Relaxed structures: Cmcm TlI(010) on Fd-3m Si(100)

6 cells of TlI(010) on 10 of Si(100), with [20-1] along [010]; the film is strained by +3.0% and −0.4% in the plane and −0.6% along its normal. The learned potential PET-MAD placed the film on the substrate, for up to three pairs of terminations. DFT then relaxed up to 6 Å on each side of the interface, with the rest of the substrate held and the rest of the film rigid, and the same atoms of each slab alone.

The interface (20 H, 36 I, 170 Si and 36 Tl atoms), relaxed in r2SCAN+rVV10:
262
Lattice="-7.6806 7.6806 0 -11.5209 -7.6806 0 0 0 56" pbc="T T F"
H -9.598 -6.021 6.953
H -13.438 -2.181 6.953
H -9.598 -2.181 6.953
H -5.758 -2.181 6.953
H -13.438 1.66 6.953
H -9.598 1.66 6.953
H -5.758 1.66 6.953
H -1.917 1.66 6.953
H -9.598 5.5 6.953
H -5.758 5.5 6.953
H -13.447 -3.99 8.103
H -9.606 -3.99 8.103
H -17.287 -0.15 8.103
H -13.447 -0.15 8.103
H -9.606 -0.15 8.103
H -5.766 -0.15 8.103
H -1.926 -0.15 8.103
H -13.447 3.691 8.103
H -9.606 3.691 8.103
H -5.766 3.691 8.103
Si -13.441 -5.457 8.327
Si -9.601 -5.457 8.327
Si -17.282 -1.617 8.327
Si -13.441 -1.617 8.327
Si -9.601 -1.617 8.327
Si -5.761 -1.617 8.327
Si -13.441 2.223 8.327
Si -9.601 2.223 8.327
Si -5.761 2.223 8.327
Si -9.601 6.063 8.327
Si -11.522 -5.785 9.618
Si -15.363 -1.945 9.618
Si -11.522 -1.945 9.618
Si -7.682 -1.945 9.618
Si -3.842 -1.945 9.618
Si -15.363 1.896 9.618
Si -11.522 1.895 9.618
Si -7.682 1.896 9.618
Si -3.842 1.896 9.618
Si -7.682 5.736 9.618
Si -11.521 -3.863 10.975
Si -7.68 -3.863 10.975
Si -15.361 -0.022 10.975
Si -11.521 -0.022 10.975
Si -7.68 -0.022 10.975
Si -3.84 -0.022 10.975
Si -11.521 3.818 10.975
Si -7.68 3.818 10.975
Si -3.84 3.818 10.975
Si -7.68 7.658 10.975
Si -13.441 -3.838 12.331
Si -9.601 -3.838 12.331
Si -5.761 -3.838 12.331
Si -17.282 0.002 12.331
Si -13.441 0.002 12.331
Si -9.601 0.002 12.331
Si -5.761 0.002 12.331
Si -1.921 0.002 12.331
Si -9.601 3.842 12.331
Si -5.761 3.842 12.331
Si -9.601 -5.76 13.685
Si -13.441 -1.92 13.685
Si -9.601 -1.92 13.685
Si -5.76 -1.92 13.685
Si -13.441 1.92 13.685
Si -9.601 1.92 13.685
Si -5.76 1.92 13.685
Si -1.92 1.92 13.685
Si -9.601 5.76 13.685
Si -5.76 5.76 13.685
Si -11.521 -5.76 15.043
Si -15.361 -1.92 15.043
Si -11.521 -1.92 15.043
Si -7.681 -1.92 15.043
Si -3.84 -1.92 15.043
Si -15.361 1.92 15.043
Si -11.521 1.92 15.043
Si -7.681 1.92 15.043
Si -3.84 1.92 15.043
Si -7.681 5.76 15.043
Si -11.521 -3.84 16.401
Si -7.681 -3.84 16.401
Si -15.361 0 16.401
Si -11.521 0 16.401
Si -7.681 0 16.401
Si -3.84 0 16.401
Si 0 0 16.401
Si -11.521 3.84 16.401
Si -7.681 3.84 16.401
Si -3.84 3.84 16.401
Si -13.441 -3.84 17.758
Si -9.601 -3.84 17.758
Si -5.76 -3.84 17.758
Si -17.281 0 17.758
Si -13.441 0 17.758
Si -9.601 0 17.758
Si -5.76 0 17.758
Si -1.92 0 17.758
Si -9.601 3.84 17.758
Si -5.76 3.84 17.758
Si -9.601 -5.76 19.116
Si -13.441 -1.92 19.116
Si -9.601 -1.92 19.116
Si -5.76 -1.92 19.116
Si -13.441 1.92 19.116
Si -9.601 1.92 19.116
Si -5.76 1.92 19.116
Si -1.92 1.92 19.116
Si -9.601 5.76 19.116
Si -5.76 5.76 19.116
Si -11.521 -5.76 20.474
Si -15.361 -1.92 20.474
Si -11.521 -1.92 20.474
Si -7.681 -1.92 20.474
Si -3.84 -1.92 20.474
Si -15.361 1.92 20.474
Si -11.521 1.92 20.474
Si -7.681 1.92 20.474
Si -3.84 1.92 20.474
Si -7.681 5.76 20.474
Si -11.521 -3.84 21.832
Si -7.681 -3.84 21.832
Si -15.361 0 21.832
Si -11.521 0 21.832
Si -7.681 0 21.832
Si -3.84 0 21.832
Si 0 0 21.832
Si -11.521 3.84 21.832
Si -7.681 3.84 21.832
Si -3.84 3.84 21.832
Si -13.441 -3.84 23.189
Si -9.601 -3.84 23.189
Si -5.76 -3.84 23.189
Si -17.281 0 23.189
Si -13.441 0 23.189
Si -9.601 0 23.189
Si -5.76 0 23.189
Si -1.92 0 23.189
Si -9.601 3.84 23.189
Si -5.76 3.84 23.189
Si -9.601 -5.76 24.547
Si -13.441 -1.92 24.547
Si -9.601 -1.92 24.547
Si -5.76 -1.92 24.547
Si -13.441 1.92 24.547
Si -9.601 1.92 24.547
Si -5.76 1.92 24.547
Si -1.92 1.92 24.547
Si -9.601 5.76 24.547
Si -5.76 5.76 24.547
Si -11.53 -1.943 25.849
Si -11.535 1.92 25.844
Si -11.53 -5.839 25.892
Si -3.848 -1.816 25.872
Si -7.687 1.885 25.932
Si -3.83 2.004 25.913
Si -7.676 5.69 25.884
Si -15.336 -1.894 25.981
Si -7.673 -1.946 25.962
Si -15.355 1.923 25.966
Si -11.592 3.892 27.083
Si -11.532 -3.868 27.164
Si -11.527 -0.025 27.168
Si -7.677 7.568 27.248
Si -7.668 -0.021 27.336
Si -3.804 0.111 27.272
Si -7.66 3.802 27.289
Si -7.674 -3.859 27.386
Si -15.351 -3.809 27.383
Si -15.323 0.029 27.397
Si -9.721 3.845 28.439
Si -9.702 -3.782 28.618
Si -9.682 -0.043 28.583
Si -13.335 3.787 28.65
Si -13.354 -3.957 28.691
Si -17.315 -0.088 28.684
Si -1.869 0.027 28.671
Si -13.328 0.104 28.73
Si -5.711 0.14 28.665
Si -5.784 3.853 28.738
Si -12.472 -1.951 29.478
Si -10.354 -5.766 29.694
Si -5.085 -1.871 29.703
Si -10.298 1.955 29.67
Si -10.327 5.72 29.734
Si -6.557 5.743 29.949
Si -10.176 -1.901 29.988
Si -12.797 -5.821 30.066
Si -12.684 1.979 30.08
Si -5.461 1.978 30.172
Tl -8.005 2.026 30.911
I -8.925 -5.647 31.904
I -16.631 -2.239 32.139
I -6.079 -1.787 32.052
I -9.858 5.083 32.186
Tl -3.436 1.442 32.279
Tl -0.164 0.122 32.494
Tl -13.886 -0.476 32.589
Tl -9.599 -2.378 32.82
Tl -12.563 2.781 32.944
I -12.869 -3.565 32.95
I -9.585 0.863 33.299
I -5.512 2.447 35.394
I -15.551 0.004 35.505
Tl -9.856 -4.33 35.595
I -12.509 -6.64 35.759
I -6.873 -2.619 35.771
I -9.949 3.977 35.879
I -11.372 -1.276 35.995
Tl -3.982 -0.676 36.017
Tl -6.873 5.563 35.981
Tl -14.095 -3.373 36.057
Tl -8.371 0.669 36.279
Tl -12.839 1.997 36.303
Tl -9.035 -1.955 38.783
Tl -13.515 -0.674 38.783
Tl -17.995 0.606 38.783
Tl -3.274 1.886 38.783
Tl -7.755 3.166 38.783
Tl -12.235 4.446 38.783
I -11.915 -3.875 39.158
I -16.395 -2.595 39.158
I -6.155 -0.034 39.158
I -10.635 1.246 39.158
I -15.115 2.526 39.158
I -9.355 6.366 39.158
I -9.034 -1.955 42.096
I -13.514 -0.675 42.096
I -17.994 0.606 42.096
I -3.273 1.886 42.096
I -7.754 3.166 42.096
I -12.234 4.446 42.096
Tl -11.916 -3.873 42.47
Tl -16.397 -2.593 42.47
Tl -6.156 -0.033 42.47
Tl -10.636 1.248 42.47
Tl -15.117 2.528 42.47
Tl -9.356 6.368 42.47
Tl -12.555 -6.435 45.205
Tl -6.795 -2.595 45.205
Tl -11.275 -1.314 45.205
Tl -15.755 -0.034 45.205
Tl -5.515 2.526 45.205
Tl -9.995 3.806 45.205
I -9.667 -4.512 45.547
I -14.147 -3.232 45.547
I -3.906 -0.672 45.547
I -8.387 0.608 45.547
I -12.867 1.888 45.547
I -7.107 5.729 45.547
I -12.568 -6.437 48.511
I -6.807 -2.597 48.511
I -11.287 -1.316 48.511
I -15.768 -0.036 48.511
I -5.527 2.524 48.511
I -10.007 3.804 48.511
Tl -9.685 -4.524 48.851
Tl -14.165 -3.244 48.851
Tl -3.925 -0.684 48.851
Tl -8.405 0.597 48.851
Tl -12.885 1.877 48.851
Tl -7.125 5.717 48.851

The strained slab of Cmcm TlI(010) alone (36 I and 36 Tl atoms), relaxed in r2SCAN+rVV10:
72
Lattice="-7.6806 7.6806 0 -11.5209 -7.6806 0 0 0 30.24" pbc="T T F"
Tl -12.637 -6.425 6.945
Tl -6.877 -2.583 6.946
Tl -15.834 -0.02 6.946
Tl -5.578 2.548 6.948
Tl -10.073 3.817 6.942
Tl -11.339 -1.294 6.952
I -9.759 -4.498 7.223
I -14.219 -3.211 7.226
I -3.998 -0.659 7.221
I -8.458 0.629 7.223
I -12.954 1.904 7.224
I -7.196 5.743 7.221
I -12.631 -6.42 10.203
I -6.868 -2.581 10.203
I -11.338 -1.293 10.212
I -15.829 -0.02 10.203
I -5.574 2.548 10.206
I -10.07 3.821 10.2
Tl -9.75 -4.5 10.534
Tl -14.217 -3.215 10.535
Tl -3.99 -0.659 10.532
Tl -8.457 0.626 10.533
Tl -12.95 1.901 10.534
Tl -7.192 5.743 10.532
Tl -9.1 -1.94 13.276
Tl -13.581 -0.66 13.276
Tl -18.061 0.621 13.276
Tl -3.34 1.901 13.276
Tl -7.82 3.181 13.276
Tl -12.301 4.461 13.276
I -11.981 -3.86 13.652
I -16.461 -2.58 13.652
I -6.22 -0.019 13.652
I -10.701 1.261 13.652
I -15.181 2.541 13.652
I -9.421 6.381 13.652
I -9.099 -1.94 16.589
I -13.58 -0.66 16.589
I -18.06 0.62 16.589
I -3.339 1.901 16.589
I -7.819 3.181 16.589
I -12.3 4.461 16.589
Tl -11.982 -3.858 16.963
Tl -16.462 -2.578 16.963
Tl -6.221 -0.018 16.963
Tl -10.702 1.262 16.963
Tl -15.182 2.543 16.963
Tl -9.422 6.383 16.963
Tl -12.621 -6.42 19.698
Tl -6.86 -2.58 19.698
Tl -11.341 -1.3 19.698
Tl -15.821 -0.019 19.698
Tl -5.58 2.541 19.698
Tl -10.06 3.821 19.698
I -9.732 -4.497 20.04
I -14.213 -3.217 20.04
I -3.972 -0.657 20.04
I -8.452 0.623 20.04
I -12.933 1.903 20.04
I -7.172 5.743 20.04
I -12.633 -6.422 23.004
I -6.873 -2.582 23.004
I -11.353 -1.301 23.004
I -15.833 -0.021 23.004
I -5.593 2.539 23.004
I -10.073 3.819 23.004
Tl -9.751 -4.509 23.344
Tl -14.231 -3.229 23.344
Tl -3.99 -0.669 23.344
Tl -8.47 0.611 23.344
Tl -12.951 1.892 23.344
Tl -7.19 5.732 23.344
